Relaxed structures: R-3m B6O(10-11) on R-3c Cr2O3(10-11)

1 cell of B6O(10-11) on 1 of Cr2O3(10-11), with [01-1-1] along [1-210]; the film is strained by +4.9% and −4.4% in the plane and +0.2% along its normal. The learned potential PET-MAD placed the film on the substrate, for up to three pairs of terminations. DFT then relaxed up to 6 Å on each side of the interface, with the rest of the substrate held and the rest of the film rigid, and the same atoms of each slab alone.

The interface (48 B, 18 Cr and 35 O atoms), relaxed in r2SCAN+rVV10:
101
Lattice="4.943 0 0 -2.4715 4.7607 0 0 0 50.4" pbc="T T F"
O 3.524 0.026 7.319
Cr 2.541 4.162 8.083
O -1.182 2.779 8.19
Cr 2.785 1.166 8.522
O 0.961 0.919 8.822
O 1.687 3.405 9.64
Cr 0.036 2.528 9.746
O 3.545 1.158 10.301
Cr 2.455 4.561 10.892
O -0.735 3.829 11.07
O 0.76 1.555 11.538
Cr 2.464 0.81 11.894
O 1.489 4.181 12.435
Cr 0 2.9 12.763
O 3.232 2.028 13.152
O -0.76 4.556 13.623
Cr 2.471 3.684 14.012
O 0.951 2.422 14.409
Cr 2.471 1.161 14.805
O 4.183 0.289 15.194
O 3.232 2.817 15.665
Cr 0 1.945 16.054
O 1.52 0.684 16.451
Cr 2.472 4.183 16.847
O 0.76 3.311 17.236
O 4.183 1.078 17.707
Cr 2.471 0.206 18.096
O -1.521 3.705 18.493
Cr 0 2.444 18.889
O 1.711 1.572 19.278
O 0.76 4.1 19.749
Cr 2.465 3.238 20.138
O -0.967 1.98 20.544
Cr 2.444 0.722 20.919
O -1.746 4.638 21.306
O 1.669 2.38 21.779
Cr -0.056 1.527 22.226
O 3.36 0.23 22.573
Cr 2.437 3.756 22.921
O -0.873 2.878 23.301
O 0.744 0.665 23.874
Cr -0.067 4.375 24.111
O 1.461 3.302 24.494
Cr 1.191 1.789 25.349
O 2.547 0.641 25.756
O 2.751 3.558 26.769
B 3.283 0.817 26.987
B -0.13 1.69 26.985
B 3.37 2.534 27.534
B 2.265 4.696 27.478
B 0.779 1.229 28.379
B 2.415 1.265 28.437
B -0.034 2.827 28.392
B 0.74 4.435 28.41
B 4.739 0.006 29.256
B 3.376 2.487 29.298
B -0.116 1.704 29.812
B 3.285 0.759 29.857
O 2.86 3.663 30.056
O 0.536 2.075 31.096
B 2.585 0.212 31.295
B -1.429 4.023 31.34
B 1.134 0.971 31.885
B 0.008 3.244 31.864
B 2.638 1.305 32.744
B 0.975 4.482 32.738
B 3.419 2.908 32.759
B 2.609 4.491 32.768
B 1.104 0.97 33.641
B -0.021 3.246 33.62
B 2.539 0.193 34.165
B -1.472 4 34.208
O 0.579 2.141 34.405
O 3.172 0.594 35.455
B 1.207 2.542 35.699
B 2.75 3.492 35.654
B 2.644 1.763 36.222
B 1.298 4.25 36.243
B 1.113 1.427 37.118
B -1.332 3.001 37.096
B 0.302 3.01 37.126
B -2.14 4.585 37.102
B 2.615 1.765 37.978
B 1.268 4.25 37.999
B 2.704 3.473 38.523
B 1.164 2.519 38.567
O 3.215 0.66 38.764
O -1.575 3.843 39.795
B 3.88 1.036 40.048
B 0.461 1.974 40.008
B 0.372 0.243 40.562
B -0.98 2.738 40.582
B 1.342 1.476 41.428
B 2.961 1.499 41.453
B 0.541 3.082 41.457
B 1.292 4.655 41.466
B 0.4 0.176 42.337
B -1.027 2.794 42.351
B 3.942 1.078 42.755
B 0.38 1.897 42.757
O -1.547 3.87 43.073

The slab of R-3c Cr2O3(10-11) alone (18 Cr and 27 O atoms), relaxed in r2SCAN+rVV10:
45
Lattice="4.943 0 0 -2.4715 4.7607 0 0 0 32" pbc="T T F"
O 3.524 0.026 6.872
Cr 2.541 4.162 7.637
O -1.182 2.779 7.744
Cr 2.785 1.166 8.076
O 0.961 0.919 8.376
O 1.687 3.405 9.194
Cr 0.036 2.528 9.299
O 3.545 1.158 9.855
Cr 2.455 4.561 10.445
O -0.735 3.829 10.624
O 0.76 1.555 11.091
Cr 2.464 0.81 11.448
O 1.489 4.181 11.988
Cr 0 2.9 12.316
O 3.232 2.028 12.706
O -0.76 4.556 13.176
Cr 2.471 3.684 13.566
O 0.951 2.422 13.962
Cr 2.471 1.161 14.358
O 4.183 0.289 14.748
O 3.232 2.817 15.218
Cr 0 1.945 15.608
O 1.52 0.684 16.004
Cr 2.472 4.183 16.4
O 0.76 3.311 16.79
O 4.183 1.078 17.26
Cr 2.471 0.206 17.65
O -1.521 3.705 18.046
Cr 0 2.444 18.442
O 1.711 1.572 18.832
O 0.76 4.1 19.302
Cr 2.477 3.241 19.7
O -0.944 1.973 20.087
Cr 2.464 0.716 20.472
O -1.705 4.607 20.88
O 1.728 2.375 21.349
Cr 0.02 1.511 21.72
O 3.451 0.244 22.099
Cr 2.451 3.728 22.589
O -0.755 2.923 22.908
O 0.829 0.646 23.38
Cr 0.176 4.657 23.773
O 1.419 3.275 24.16
Cr -0.085 1.942 24.383
O 3.38 1.111 24.943

The strained slab of R-3m B6O(10-11) alone (48 B and 8 O atoms), relaxed in r2SCAN+rVV10:
56
Lattice="4.943 0 0 -2.4715 4.7607 0 0 0 30.24" pbc="T T F"
O 2.739 3.634 6.941
B 3.286 0.854 7.3
B -0.273 1.671 7.292
B 3.269 2.577 7.692
B 2.226 4.71 7.674
B 0.69 1.234 8.572
B 2.334 1.288 8.602
B -0.122 2.845 8.577
B 0.674 4.435 8.588
B 4.66 0.003 9.453
B 3.286 2.513 9.479
B 3.193 0.765 10.031
B -0.203 1.718 9.996
O 2.767 3.667 10.26
O 0.449 2.086 11.284
B 2.498 0.224 11.483
B -1.516 4.035 11.528
B 1.047 0.982 12.072
B -0.079 3.256 12.051
B 2.551 1.317 12.931
B 3.333 2.92 12.947
B 0.888 4.494 12.926
B 2.522 4.503 12.955
B 1.017 0.982 13.828
B -0.108 3.258 13.807
B 2.452 0.205 14.353
B -1.559 4.012 14.396
O 0.492 2.153 14.593
O 3.085 0.605 15.643
B 2.663 3.503 15.842
B 1.12 2.553 15.887
B 2.558 1.775 16.41
B 1.211 4.262 16.431
B 1.026 1.439 17.306
B -1.419 3.012 17.284
B 0.215 3.021 17.314
B -2.227 4.596 17.29
B 2.528 1.777 18.166
B 1.181 4.261 18.187
B 2.617 3.484 18.711
B 1.077 2.531 18.755
O 3.128 0.671 18.952
O -1.662 3.855 19.982
B 3.793 1.048 20.236
B 0.374 1.986 20.195
B 0.285 0.255 20.749
B -1.067 2.75 20.77
B 1.255 1.487 21.616
B 2.874 1.511 21.641
B 0.454 3.093 21.645
B 1.205 4.666 21.654
B 0.313 0.187 22.525
B -1.114 2.805 22.538
B 3.855 1.089 22.943
B 0.293 1.909 22.944
O -1.634 3.881 23.26
